Relaxed structures from a DFT study of the fcc Ir(111) / Pd3Si-terminated Fe2P-type Pd2Si(0001) junction

They can include metastable forms and reference structures, such as a clean host or a free molecule. Learned potentials proposed many of the starting structures, and made any amorphous part.

The stack (Ir80Pd65Si31), relaxed in r2SCAN under constraints:
176
Lattice="11.0422 0 0 -5.5211 9.5628 0 0 0 36" pbc="T T F"
Ir 0 1.594 6.5
Ir 2.761 1.594 6.5
Ir 5.521 1.594 6.5
Ir 8.282 1.594 6.5
Ir -1.38 3.985 6.5
Ir 1.38 3.985 6.5
Ir 4.141 3.985 6.5
Ir 6.901 3.985 6.5
Ir -2.761 6.375 6.5
Ir 0 6.375 6.5
Ir 2.761 6.375 6.5
Ir 5.521 6.375 6.5
Ir -4.141 8.766 6.5
Ir -1.38 8.766 6.5
Ir 1.38 8.766 6.5
Ir 4.141 8.766 6.5
Ir 1.38 0.797 8.703
Ir 4.141 0.797 8.703
Ir 6.901 0.797 8.703
Ir 9.662 0.797 8.703
Ir 0 3.188 8.703
Ir 2.761 3.188 8.703
Ir 5.521 3.188 8.703
Ir 8.282 3.188 8.703
Ir -1.38 5.578 8.703
Ir 1.38 5.578 8.703
Ir 4.141 5.578 8.703
Ir 6.901 5.578 8.703
Ir -2.761 7.969 8.703
Ir 0 7.969 8.703
Ir 2.761 7.969 8.703
Ir 5.521 7.969 8.703
Ir 0.001 0.005 10.894
Ir 2.766 0.003 10.888
Ir 5.522 0.006 10.881
Ir 8.285 0.008 10.886
Ir 1.383 2.384 10.884
Ir 4.141 2.385 10.884
Ir 6.899 2.394 10.881
Ir 9.66 2.39 10.889
Ir -2.757 4.787 10.891
Ir 0 4.775 10.9
Ir 2.764 4.773 10.883
Ir 5.525 4.785 10.893
Ir -4.141 7.178 10.894
Ir -1.378 7.174 10.886
Ir 1.374 7.173 10.879
Ir 4.151 7.18 10.882
Ir 2.78 6.402 13.038
Ir 0.009 1.583 13.096
Ir 2.756 1.585 13.108
Ir 5.511 1.592 13.093
Ir 8.265 1.601 13.085
Ir -1.376 3.991 13.11
Ir 1.379 3.969 13.095
Ir 4.141 3.954 13.079
Ir 6.897 3.993 13.097
Ir -2.765 6.41 13.094
Ir -0.006 6.376 13.091
Ir 5.516 6.386 13.103
Ir -4.148 8.765 13.127
Ir -1.38 8.773 13.094
Ir 1.369 8.774 13.074
Ir 4.147 8.76 13.108
Ir 8.257 3.185 15.246
Ir 4.048 5.507 15.228
Ir 1.416 5.556 15.246
Ir -0.008 7.98 15.233
Ir 1.401 0.793 15.284
Ir 4.114 0.785 15.35
Ir 6.876 0.809 15.29
Ir 9.631 0.851 15.257
Ir 0.028 3.138 15.281
Ir 2.752 3.16 15.275
Ir 5.538 3.176 15.295
Ir -1.395 5.604 15.294
Ir 6.947 5.57 15.265
Ir 2.683 7.946 15.258
Ir -2.73 8.005 15.285
Ir 5.517 7.973 15.447
Si 5.287 6.103 17.071
Si 3.899 8.806 17.091
Si 5.433 1.51 17.249
Si 0.226 5.429 17.186
Pd -1.44 3.874 17.446
Pd -0.035 0.971 17.618
Pd 4.222 3.882 17.573
Pd -3.789 7.136 17.613
Pd -1.084 7.317 17.627
Pd 1.302 8.741 17.564
Pd 2.743 0.266 17.703
Pd 8.24 1.517 17.658
Pd 6.925 4.257 17.678
Pd 2.756 6.34 17.682
Pd 1.466 3.356 17.791
Pd 3.418 8.722 19.45
Pd -0.621 9.427 19.443
Pd 6.293 2.299 19.486
Si 2.971 4.626 19.546
Pd -2.181 5.515 19.533
Pd 0.722 5.562 19.519
Pd 4.94 6.111 19.467
Si 1.241 1.476 19.597
Pd 3.415 2.264 19.588
Si -2.514 7.933 19.573
Pd -4.761 8.734 19.578
Pd -0.632 2.919 19.736
Si 1.166 7.861 19.761
Si 8.536 1.487 19.965
Si 6.713 4.633 19.985
Si 4.848 1.448 21.333
Si -0.683 4.724 21.324
Pd 2.735 6.531 21.271
Pd -0.753 7.232 21.334
Si 4.866 7.833 21.295
Pd 2.726 0.159 21.361
Pd 7.001 0.162 21.377
Pd 10.396 0.754 21.431
Pd 8.203 3.415 21.427
Pd 1.599 3.526 21.384
Pd 4.772 3.978 21.365
Pd 7.067 6.682 21.359
Pd -0.642 3.001 23.147
Pd 0.774 5.542 23.144
Pd 4.859 6.172 23.142
Pd 3.393 8.653 23.148
Si 1.183 1.471 23.18
Pd 3.404 2.295 23.171
Pd 6.312 2.309 23.154
Si 3.005 4.661 23.219
Pd -2.122 5.509 23.171
Si -2.508 7.863 23.226
Pd -4.74 8.685 23.185
Pd -0.659 9.371 23.185
Si 8.559 1.458 23.259
Si 6.686 4.667 23.26
Si 1.165 7.858 23.262
Pd 2.676 0.218 24.968
Pd 7.037 0.218 24.968
Pd 10.378 0.807 24.968
Si 4.857 1.477 24.968
Pd 1.516 3.405 24.968
Pd 8.197 3.405 24.968
Pd 4.857 3.995 24.968
Si -0.665 4.664 24.968
Pd 2.676 6.593 24.968
Pd 7.037 6.593 24.968
Pd -0.665 7.182 24.968
Si 4.857 7.852 24.968
Si 1.176 1.477 26.762
Si 8.537 1.477 26.762
Pd 3.404 2.315 26.762
Pd 6.309 2.315 26.762
Pd -0.665 2.987 26.762
Si 3.016 4.664 26.762
Si 6.697 4.664 26.762
Pd -2.117 5.503 26.762
Pd 0.788 5.503 26.762
Pd 4.857 6.175 26.762
Si -2.505 7.852 26.762
Si 1.176 7.852 26.762
Pd -4.733 8.691 26.762
Pd 3.404 8.691 26.762
Pd -0.665 9.362 26.762
Pd 2.676 0.218 28.557
Pd 7.037 0.218 28.557
Pd 10.378 0.807 28.557
Si 4.857 1.477 28.557
Pd 1.516 3.405 28.557
Pd 8.197 3.405 28.557
Pd 4.857 3.995 28.557
Si -0.665 4.664 28.557
Pd 2.676 6.593 28.557
Pd 7.037 6.593 28.557
Pd -0.665 7.182 28.557
Si 4.857 7.852 28.557

The stack (Ir80Pd65Si31), relaxed in r2SCAN under constraints:
176
Lattice="11.0422 0 0 -5.5211 9.5628 0 0 0 36" pbc="T T F"
Ir 0 1.594 6.5
Ir 2.761 1.594 6.5
Ir 5.521 1.594 6.5
Ir 8.282 1.594 6.5
Ir -1.38 3.985 6.5
Ir 1.38 3.985 6.5
Ir 4.141 3.985 6.5
Ir 6.901 3.985 6.5
Ir -2.761 6.375 6.5
Ir 0 6.375 6.5
Ir 2.761 6.375 6.5
Ir 5.521 6.375 6.5
Ir -4.141 8.766 6.5
Ir -1.38 8.766 6.5
Ir 1.38 8.766 6.5
Ir 4.141 8.766 6.5
Ir 1.38 0.797 8.703
Ir 4.141 0.797 8.703
Ir 6.901 0.797 8.703
Ir 9.662 0.797 8.703
Ir 0 3.188 8.703
Ir 2.761 3.188 8.703
Ir 5.521 3.188 8.703
Ir 8.282 3.188 8.703
Ir -1.38 5.578 8.703
Ir 1.38 5.578 8.703
Ir 4.141 5.578 8.703
Ir 6.901 5.578 8.703
Ir -2.761 7.969 8.703
Ir 0 7.969 8.703
Ir 2.761 7.969 8.703
Ir 5.521 7.969 8.703
Ir 0.003 0.004 10.896
Ir 2.766 0.003 10.887
Ir 5.52 0.005 10.882
Ir 8.286 0.006 10.888
Ir 1.382 2.385 10.883
Ir 4.143 2.386 10.882
Ir 6.9 2.392 10.881
Ir 9.661 2.39 10.889
Ir -2.759 4.784 10.89
Ir -0.002 4.776 10.899
Ir 2.763 4.773 10.881
Ir 5.526 4.785 10.892
Ir -4.14 7.177 10.896
Ir -1.38 7.173 10.886
Ir 1.374 7.174 10.879
Ir 4.155 7.182 10.882
Ir 2.788 6.4 13.028
Ir 0.011 1.582 13.096
Ir 2.757 1.585 13.101
Ir 5.511 1.589 13.091
Ir 8.271 1.595 13.087
Ir -1.377 3.989 13.107
Ir 1.379 3.969 13.087
Ir 4.141 3.956 13.075
Ir 6.896 3.989 13.093
Ir -2.766 6.402 13.094
Ir -0.008 6.376 13.086
Ir 5.52 6.387 13.11
Ir -4.147 8.763 13.134
Ir -1.384 8.768 13.095
Ir 1.364 8.775 13.073
Ir 4.149 8.759 13.112
Ir 8.254 3.177 15.242
Ir 4.048 5.506 15.23
Ir 1.413 5.569 15.226
Ir 2.668 7.933 15.247
Ir -0.019 7.975 15.237
Ir 1.409 0.802 15.284
Ir 4.111 0.78 15.341
Ir 6.882 0.812 15.292
Ir 9.636 0.85 15.262
Ir 0.026 3.148 15.282
Ir 2.749 3.159 15.261
Ir 5.534 3.17 15.294
Ir -1.391 5.602 15.296
Ir 6.944 5.554 15.268
Ir -2.728 7.994 15.291
Ir 5.517 7.971 15.469
Si 5.286 6.094 17.08
Si 3.839 8.753 17.092
Si 5.412 1.507 17.24
Si 0.294 5.246 17.17
Pd -1.486 3.858 17.452
Pd 0.01 0.744 17.612
Pd 4.164 3.87 17.559
Pd -3.733 7.036 17.615
Pd 1.276 8.768 17.553
Pd 2.783 0.145 17.691
Pd 8.303 1.47 17.688
Pd 6.872 4.184 17.688
Pd 2.729 6.344 17.709
Pd -1.001 7.167 17.671
Pd 1.455 3.148 17.774
Pd 6.3 2.17 19.483
Pd 0.728 5.388 19.512
Pd 4.939 5.991 19.471
Pd 3.417 8.604 19.464
Pd -0.635 9.289 19.486
Si 1.252 1.34 19.613
Pd 3.437 2.148 19.554
Si 2.971 4.507 19.56
Pd -2.189 5.396 19.572
Si -2.493 7.797 19.599
Pd -4.737 8.586 19.606
Pd -0.653 2.761 19.69
Si 1.158 7.705 19.677
Si 8.521 1.34 20.008
Si 6.704 4.503 20.005
Si 4.846 1.325 21.337
Si -0.673 4.56 21.321
Pd 2.717 6.418 21.272
Si 4.86 7.702 21.305
Pd 2.715 0.062 21.372
Pd 10.415 0.624 21.434
Pd 1.577 3.344 21.371
Pd 8.207 3.28 21.434
Pd 4.756 3.849 21.369
Pd 7.059 6.539 21.388
Pd -0.698 7.082 21.351
Pd 1.462 9.555 21.376
Pd 0.781 5.386 23.148
Pd 4.852 6.037 23.148
Si 1.186 1.335 23.2
Pd 3.407 2.165 23.182
Pd 6.312 2.173 23.152
Pd -0.645 2.86 23.158
Si 3.004 4.523 23.222
Pd -2.114 5.372 23.172
Si -2.503 7.725 23.222
Si 1.162 7.712 23.249
Pd -4.737 8.548 23.193
Pd 3.394 8.522 23.152
Pd -0.664 9.236 23.19
Si 8.555 1.32 23.264
Si 6.688 4.535 23.266
Pd 2.677 0.08 24.974
Pd 7.038 0.08 24.974
Pd 10.378 0.669 24.974
Si 4.857 1.339 24.974
Pd 1.517 3.268 24.974
Pd 8.198 3.268 24.974
Pd 4.857 3.857 24.974
Si -0.664 4.527 24.974
Pd 2.677 6.455 24.974
Pd 7.038 6.455 24.974
Pd -0.664 7.044 24.974
Si 4.857 7.714 24.974
Si 1.176 1.339 26.768
Si 8.538 1.339 26.768
Pd 3.405 2.178 26.768
Pd 6.31 2.178 26.768
Pd -0.664 2.849 26.768
Si 3.017 4.527 26.768
Si 6.698 4.527 26.768
Pd -2.116 5.365 26.768
Pd 0.789 5.365 26.768
Pd 4.857 6.037 26.768
Si -2.504 7.714 26.768
Si 1.176 7.714 26.768
Pd -4.733 8.553 26.768
Pd 3.405 8.553 26.768
Pd -0.664 9.225 26.768
Pd 2.677 0.08 28.562
Pd 7.038 0.08 28.562
Pd 10.378 0.669 28.562
Si 4.857 1.339 28.562
Pd 1.517 3.268 28.562
Pd 8.198 3.268 28.562
Pd 4.857 3.857 28.562
Si -0.664 4.527 28.562
Pd 2.677 6.455 28.562
Pd 7.038 6.455 28.562
Pd -0.664 7.044 28.562
Si 4.857 7.714 28.562

The stack (Ir80Pd65Si31), relaxed in r2SCAN under constraints:
176
Lattice="11.0422 0 0 -5.5211 9.5628 0 0 0 36" pbc="T T F"
Ir 0 1.594 6.5
Ir 2.761 1.594 6.5
Ir 5.521 1.594 6.5
Ir 8.282 1.594 6.5
Ir -1.38 3.985 6.5
Ir 1.38 3.985 6.5
Ir 4.141 3.985 6.5
Ir 6.901 3.985 6.5
Ir -2.761 6.375 6.5
Ir 0 6.375 6.5
Ir 2.761 6.375 6.5
Ir 5.521 6.375 6.5
Ir -4.141 8.766 6.5
Ir -1.38 8.766 6.5
Ir 1.38 8.766 6.5
Ir 4.141 8.766 6.5
Ir 1.38 0.797 8.703
Ir 4.141 0.797 8.703
Ir 6.901 0.797 8.703
Ir 9.662 0.797 8.703
Ir 0 3.188 8.703
Ir 2.761 3.188 8.703
Ir 5.521 3.188 8.703
Ir 8.282 3.188 8.703
Ir -1.38 5.578 8.703
Ir 1.38 5.578 8.703
Ir 4.141 5.578 8.703
Ir 6.901 5.578 8.703
Ir -2.761 7.969 8.703
Ir 0 7.969 8.703
Ir 2.761 7.969 8.703
Ir 5.521 7.969 8.703
Ir 2.761 0.003 10.885
Ir 5.527 0.004 10.88
Ir 1.366 2.392 10.89
Ir 4.137 2.389 10.885
Ir 6.907 2.399 10.887
Ir 9.657 2.382 10.886
Ir -0.002 4.772 10.882
Ir 2.753 4.783 10.887
Ir 5.516 4.782 10.906
Ir 8.277 4.783 10.893
Ir -4.136 7.165 10.894
Ir -1.374 7.175 10.881
Ir 1.381 7.17 10.879
Ir 4.147 7.174 10.894
Ir -5.519 9.561 10.892
Ir 2.764 9.56 10.875
Ir -0.006 1.591 13.111
Ir 2.726 1.605 13.076
Ir 5.543 1.584 13.073
Ir 8.289 1.592 13.089
Ir -1.383 3.97 13.091
Ir 1.372 3.973 13.114
Ir 4.128 3.986 13.08
Ir 6.901 3.999 13.109
Ir -0.015 6.341 13.077
Ir -2.757 6.368 13.114
Ir 2.756 6.388 13.084
Ir 5.535 6.371 13.113
Ir -4.126 8.767 13.101
Ir -1.388 8.766 13.078
Ir 1.38 8.764 13.07
Ir 4.152 8.766 13.096
Ir 6.936 0.777 15.245
Ir 4.126 0.882 15.219
Ir 5.454 3.162 15.243
Ir -1.352 5.551 15.248
Ir 0.035 7.914 15.215
Ir 2.757 8.001 15.25
Ir 1.368 0.801 15.335
Ir 9.652 0.784 15.34
Ir 8.296 3.149 15.264
Ir 2.75 3.192 15.297
Ir 4.063 5.548 15.254
Ir 1.365 5.577 15.264
Ir -2.722 7.972 15.273
Ir 5.526 8.012 15.278
Ir -0.004 3.207 15.395
Ir 6.924 5.598 15.437
Si -1.098 9.041 17.035
Si 6.742 3.822 17.084
Si 5.303 6.406 17.079
Si 0.019 1.587 17.251
Pd 2.794 6.392 17.524
Pd 1.29 8.686 17.45
Pd 5.54 1.654 17.571
Pd -2.099 4.359 17.61
Pd -3.96 7.932 17.638
Pd 2.764 1.076 17.679
Pd 8.348 1.654 17.727
Pd 4.139 4.013 17.736
Pd 0.749 4.508 17.737
Pd -1.162 6.864 17.656
Pd 4.314 8.749 17.73
Pd -0.654 2.774 19.424
Pd 4.952 6.208 19.441
Pd 0.758 0.387 19.47
Pd 6.463 3.549 19.46
Pd -3.187 6.081 19.539
Pd 0.878 6.782 19.523
Pd -0.705 9.275 19.468
Si 4.421 2.141 19.613
Pd 2.204 2.948 19.586
Si -0.916 5.212 19.554
Si 2.68 5.228 19.576
Si -2.886 8.438 19.722
Pd 2.336 9.303 19.77
Si 8.18 2.045 20.059
Si 4.497 8.449 20.063
Pd 2.996 0.811 21.315
Pd 6.123 1.41 21.333
Si 0.83 2.085 21.32
Pd 4.228 4.059 21.27
Pd 8.638 4.075 21.341
Pd 0.71 4.594 21.335
Si 6.406 5.264 21.275
Pd -1.319 7.16 21.342
Si 0.768 8.405 21.316
Pd 2.967 7.006 21.369
Pd 6.44 7.767 21.378
Pd 9.763 0.85 21.487
Pd 2.309 2.928 23.113
Pd 6.387 3.584 23.118
Pd 4.938 6.098 23.145
Pd 2.282 9.282 23.104
Pd 0.878 0.395 23.174
Si 4.521 2.079 23.226
Pd -0.593 2.917 23.194
Si -0.985 5.268 23.227
Si 2.695 5.255 23.232
Pd -3.221 6.085 23.164
Pd 0.845 6.774 23.173
Si -2.825 8.43 23.237
Pd -0.62 9.271 23.166
Si 8.209 2.074 23.274
Si 4.53 8.443 23.265
Pd 3.035 0.813 24.961
Pd 9.716 0.813 24.961
Pd 6.375 1.402 24.961
Si 0.854 2.072 24.961
Pd 4.195 4.001 24.961
Pd 8.556 4.001 24.961
Pd 0.854 4.59 24.961
Si 6.375 5.26 24.961
Pd -1.326 7.188 24.961
Pd 3.035 7.188 24.961
Pd 6.375 7.778 24.961
Si 0.854 8.447 24.961
Pd 0.854 0.395 26.755
Si 4.535 2.072 26.755
Si 8.216 2.072 26.755
Pd -0.598 2.911 26.755
Pd 2.307 2.911 26.755
Pd 6.375 3.582 26.755
Si -0.986 5.26 26.755
Si 2.695 5.26 26.755
Pd -3.214 6.098 26.755
Pd 4.923 6.098 26.755
Pd 0.854 6.77 26.755
Si -2.827 8.447 26.755
Si 4.535 8.447 26.755
Pd -0.598 9.286 26.755
Pd 2.307 9.286 26.755
Pd 3.035 0.813 28.549
Pd 9.716 0.813 28.549
Pd 6.375 1.402 28.549
Si 0.854 2.072 28.549
Pd 4.195 4.001 28.549
Pd 8.556 4.001 28.549
Pd 0.854 4.59 28.549
Si 6.375 5.26 28.549
Pd -1.326 7.188 28.549
Pd 3.035 7.188 28.549
Pd 6.375 7.778 28.549
Si 0.854 8.447 28.549

The stack (Ir80Pd67Si32), relaxed in r2SCAN under constraints:
179
Lattice="11.0422 0 0 -5.5211 9.5628 0 0 0 36" pbc="T T F"
Ir 0 1.594 6.5
Ir 2.761 1.594 6.5
Ir 5.521 1.594 6.5
Ir 8.282 1.594 6.5
Ir -1.38 3.985 6.5
Ir 1.38 3.985 6.5
Ir 4.141 3.985 6.5
Ir 6.901 3.985 6.5
Ir -2.761 6.375 6.5
Ir 0 6.375 6.5
Ir 2.761 6.375 6.5
Ir 5.521 6.375 6.5
Ir -4.141 8.766 6.5
Ir -1.38 8.766 6.5
Ir 1.38 8.766 6.5
Ir 4.141 8.766 6.5
Ir 1.38 0.797 8.703
Ir 4.141 0.797 8.703
Ir 6.901 0.797 8.703
Ir 9.662 0.797 8.703
Ir 0 3.188 8.703
Ir 2.761 3.188 8.703
Ir 5.521 3.188 8.703
Ir 8.282 3.188 8.703
Ir -1.38 5.578 8.703
Ir 1.38 5.578 8.703
Ir 4.141 5.578 8.703
Ir 6.901 5.578 8.703
Ir -2.761 7.969 8.703
Ir 0 7.969 8.703
Ir 2.761 7.969 8.703
Ir 5.521 7.969 8.703
Ir 2.767 0.002 10.87
Ir 8.281 0 10.897
Ir 1.382 2.389 10.858
Ir 4.15 2.387 10.878
Ir 6.902 2.395 10.894
Ir 9.653 2.389 10.891
Ir -2.761 4.786 10.889
Ir -0.002 4.782 10.876
Ir 2.755 4.78 10.873
Ir 5.525 4.78 10.891
Ir -1.385 7.168 10.888
Ir 1.379 7.179 10.898
Ir 4.14 7.17 10.894
Ir 6.896 7.171 10.889
Ir 5.51 9.55 10.884
Ir 0.009 9.558 10.899
Ir 0.021 1.6 13.054
Ir 2.734 1.603 13.072
Ir 5.519 1.595 13.1
Ir 8.271 1.593 13.109
Ir 1.38 3.945 13.076
Ir -1.366 3.993 13.085
Ir 4.112 3.979 13.054
Ir 6.898 3.981 13.107
Ir -2.761 6.381 13.119
Ir -0.002 6.361 13.084
Ir 2.76 6.356 13.096
Ir 5.513 6.371 13.112
Ir -4.108 8.784 13.074
Ir -1.385 8.773 13.083
Ir 1.38 8.758 13.128
Ir 4.135 8.759 13.098
Ir 4.103 0.81 15.238
Ir 9.693 0.844 15.224
Ir 5.496 3.215 15.246
Ir 1.394 5.518 15.236
Ir 5.565 7.974 15.25
Ir 1.38 0.81 15.277
Ir 0 3.154 15.267
Ir 2.766 3.185 15.302
Ir 8.298 3.211 15.301
Ir -1.408 5.569 15.261
Ir 4.143 5.561 15.305
Ir 6.923 5.597 15.299
Ir -2.774 7.967 15.281
Ir -0.004 7.976 15.314
Ir 2.743 7.921 15.396
Ir 6.901 0.802 15.463
Si 3.141 9.547 17.091
Si 6.814 2.835 17.165
Si 0.933 6.729 17.162
Si 4.654 7.016 17.176
Si -0.409 9.509 17.172
Pd 4.367 2.29 17.544
Pd -0.136 4.682 17.492
Pd 5.437 9.492 17.521
Pd 2.766 0.054 17.693
Pd 1.337 2.383 17.747
Pd 8.184 4.679 17.72
Pd 2.638 4.877 17.722
Pd -1.289 7.296 17.654
Pd 9.381 2.203 17.849
Pd 5.387 4.828 17.81
Pd -4.065 7.18 17.895
Pd 6.945 0.774 18.392
Pd 2.677 7.614 18.361
Pd 6.384 3.091 19.787
Si 6.755 5.425 19.815
Pd 0.777 6.276 19.782
Pd 4.922 6.922 19.807
Si -2.5 8.414 19.802
Pd 4.724 0.49 19.867
Pd 3.409 3.111 19.876
Pd -0.543 3.706 19.942
Pd -2.069 6.125 19.917
Si 3.043 5.431 20.031
Pd -4.59 9.412 19.954
Pd 3.573 9.562 19.985
Si 1.258 2.194 20.08
Si 8.651 2.29 20.163
Si 1.184 8.624 20.258
Si 4.88 2.257 21.603
Pd 2.753 7.308 21.646
Pd 7.048 1.042 21.658
Pd 8.227 4.141 21.717
Pd 1.606 4.24 21.717
Pd 4.965 4.754 21.654
Si -0.598 5.405 21.668
Pd -3.992 7.212 21.698
Pd -0.743 7.906 21.664
Si 4.964 8.563 21.655
Pd 2.71 1.008 21.753
Pd -0.487 1.56 21.767
Pd 3.446 9.442 23.448
Pd 4.906 0.552 23.47
Si 8.59 2.238 23.55
Pd 3.474 3.082 23.487
Pd 6.344 3.061 23.494
Pd -0.597 3.746 23.497
Pd -2.067 6.228 23.503
Pd 0.828 6.292 23.484
Pd 4.883 6.923 23.497
Si -2.449 8.581 23.518
Pd -4.673 9.396 23.509
Si 1.247 2.21 23.563
Si 3.053 5.416 23.561
Si 6.73 5.41 23.552
Si 1.22 8.625 23.568
Pd 2.725 0.967 25.294
Pd 7.086 0.967 25.294
Pd -0.616 1.556 25.294
Si 4.906 2.226 25.294
Pd 1.565 4.155 25.294
Pd 8.246 4.155 25.294
Pd 4.906 4.744 25.294
Si -0.616 5.414 25.294
Pd -3.956 7.342 25.294
Pd 2.725 7.342 25.294
Pd -0.616 7.931 25.294
Si 4.906 8.601 25.294
Pd 4.906 0.549 27.088
Si 1.225 2.226 27.088
Si 8.586 2.226 27.088
Pd 3.453 3.065 27.088
Pd 6.358 3.065 27.088
Pd -0.616 3.736 27.088
Si 3.065 5.414 27.088
Si 6.746 5.414 27.088
Pd -2.068 6.252 27.088
Pd 0.837 6.252 27.088
Pd 4.906 6.924 27.088
Si -2.456 8.601 27.088
Si 1.225 8.601 27.088
Pd -4.684 9.44 27.088
Pd 3.453 9.44 27.088
Pd 2.725 0.967 28.882
Pd 7.086 0.967 28.882
Pd -0.616 1.556 28.882
Si 4.906 2.226 28.882
Pd 1.565 4.155 28.882
Pd 8.246 4.155 28.882
Pd 4.906 4.744 28.882
Si -0.616 5.414 28.882
Pd -3.956 7.342 28.882
Pd 2.725 7.342 28.882
Pd -0.616 7.931 28.882
Si 4.906 8.601 28.882

The stack (Ir80Pd67Si32), relaxed in r2SCAN under constraints:
179
Lattice="11.0422 0 0 -5.5211 9.5628 0 0 0 36" pbc="T T F"
Ir 0 1.594 6.5
Ir 2.761 1.594 6.5
Ir 5.521 1.594 6.5
Ir 8.282 1.594 6.5
Ir -1.38 3.985 6.5
Ir 1.38 3.985 6.5
Ir 4.141 3.985 6.5
Ir 6.901 3.985 6.5
Ir -2.761 6.375 6.5
Ir 0 6.375 6.5
Ir 2.761 6.375 6.5
Ir 5.521 6.375 6.5
Ir -4.141 8.766 6.5
Ir -1.38 8.766 6.5
Ir 1.38 8.766 6.5
Ir 4.141 8.766 6.5
Ir 1.38 0.797 8.703
Ir 4.141 0.797 8.703
Ir 6.901 0.797 8.703
Ir 9.662 0.797 8.703
Ir 0 3.188 8.703
Ir 2.761 3.188 8.703
Ir 5.521 3.188 8.703
Ir 8.282 3.188 8.703
Ir -1.38 5.578 8.703
Ir 1.38 5.578 8.703
Ir 4.141 5.578 8.703
Ir 6.901 5.578 8.703
Ir -2.761 7.969 8.703
Ir 0 7.969 8.703
Ir 2.761 7.969 8.703
Ir 5.521 7.969 8.703
Ir 2.766 0.001 10.882
Ir 8.278 -0.001 10.898
Ir 1.368 2.396 10.879
Ir 4.147 2.398 10.888
Ir 6.9 2.389 10.892
Ir 9.66 2.39 10.89
Ir -0.001 4.783 10.885
Ir 2.756 4.782 10.878
Ir 5.518 4.777 10.889
Ir 8.272 4.783 10.889
Ir -1.373 7.176 10.885
Ir 1.388 7.181 10.895
Ir 4.131 7.171 10.894
Ir 6.897 7.169 10.879
Ir 5.513 9.549 10.886
Ir -0.007 9.56 10.893
Ir 2.727 1.62 13.045
Ir -0.022 1.56 13.083
Ir 5.535 1.586 13.09
Ir 8.299 1.606 13.112
Ir -1.401 3.983 13.09
Ir 1.374 3.984 13.09
Ir 4.132 3.986 13.096
Ir 6.907 3.972 13.103
Ir -2.751 6.369 13.07
Ir 0.008 6.363 13.08
Ir 2.751 6.367 13.103
Ir 5.511 6.361 13.078
Ir -4.139 8.765 13.063
Ir -1.388 8.753 13.113
Ir 1.366 8.791 13.105
Ir 4.133 8.771 13.114
Ir 4.111 0.83 15.228
Ir 0.015 3.159 15.241
Ir 6.918 5.625 15.246
Ir 1.464 0.754 15.262
Ir 6.9 0.813 15.302
Ir 2.771 3.192 15.269
Ir 5.462 3.168 15.286
Ir 1.392 5.577 15.286
Ir 4.122 5.576 15.267
Ir -1.36 5.659 15.266
Ir -2.785 7.946 15.303
Ir 2.723 7.92 15.277
Ir 5.577 7.934 15.256
Ir 9.65 0.786 15.376
Ir 8.285 3.171 15.359
Ir 0.017 7.968 15.351
Si 5.203 0.064 17.099
Si 0.367 1.641 17.134
Si -1.032 4.185 17.11
Si 6.574 4.164 17.1
Si 4.158 8.156 17.133
Pd 1.252 3.786 17.57
Pd 5.657 6.361 17.579
Pd 4.093 4.02 17.656
Pd 0.005 6.325 17.681
Pd 1.777 8.92 17.689
Pd 2.921 1.468 17.755
Pd -2.715 5.737 17.813
Pd -4.49 8.955 17.785
Pd 2.739 6.346 17.851
Pd 5.881 2.035 18.036
Pd -1.857 8.297 18.095
Pd 9.591 0.612 18.247
Pd 8.336 2.954 18.19
Pd 6.145 4.64 19.719
Si 2.343 0.024 19.831
Pd 0.608 1.643 19.763
Si 4.266 3.087 19.833
Pd -0.828 4.196 19.773
Si -1.312 6.523 19.834
Pd 4.57 7.472 19.826
Pd 4.574 0.722 19.941
Pd -3.623 7.253 19.904
Pd 0.596 7.934 19.91
Pd 2.166 4.148 19.963
Pd 7.564 0.963 20.1
Si 2.432 6.46 20.173
Si 9.795 0.146 20.548
Si 7.927 3.305 20.491
Si 0.648 3.316 21.621
Si 6.087 6.436 21.639
Si 6.021 0.016 21.707
Pd 2.737 1.94 21.688
Pd 5.848 2.601 21.684
Pd 4.04 5.19 21.682
Pd -2.669 5.33 21.695
Pd 0.538 5.791 21.708
Pd -1.615 8.233 21.743
Pd -4.794 9.002 21.719
Pd 9.533 2.145 21.797
Pd 2.7 8.308 21.782
Pd 4.642 0.891 23.532
Pd 7.555 0.958 23.461
Pd 0.599 1.614 23.528
Pd -0.835 4.144 23.543
Pd 2.062 4.114 23.478
Pd 6.144 4.775 23.501
Pd -3.512 7.288 23.545
Pd 4.669 7.311 23.502
Si 2.423 0.076 23.589
Si 9.795 0.096 23.639
Si 4.27 3.263 23.565
Si 2.438 6.444 23.593
Si -1.261 6.482 23.608
Pd 0.591 7.971 23.556
Si 7.975 3.296 23.664
Si 6.115 0.091 25.328
Pd 2.775 2.02 25.328
Pd 9.456 2.02 25.328
Pd 6.115 2.609 25.328
Si 0.594 3.278 25.328
Pd -2.747 5.207 25.328
Pd 3.935 5.207 25.328
Pd 0.594 5.796 25.328
Si 6.115 6.466 25.328
Pd -1.586 8.395 25.328
Pd 2.775 8.395 25.328
Pd -4.927 8.984 25.328
Si 2.434 0.091 27.122
Si 9.796 0.091 27.122
Pd 4.663 0.929 27.122
Pd 7.568 0.929 27.122
Pd 0.594 1.601 27.122
Si 4.275 3.278 27.122
Si 7.956 3.278 27.122
Pd -0.858 4.117 27.122
Pd 2.047 4.117 27.122
Pd 6.115 4.789 27.122
Si -1.246 6.466 27.122
Si 2.434 6.466 27.122
Pd -3.475 7.305 27.122
Pd 4.663 7.305 27.122
Pd 0.594 7.976 27.122
Si 6.115 0.091 28.916
Pd 2.775 2.02 28.916
Pd 9.456 2.02 28.916
Pd 6.115 2.609 28.916
Si 0.594 3.278 28.916
Pd -2.747 5.207 28.916
Pd 3.935 5.207 28.916
Pd 0.594 5.796 28.916
Si 6.115 6.466 28.916
Pd -1.586 8.395 28.916
Pd 2.775 8.395 28.916
Pd -4.927 8.984 28.916
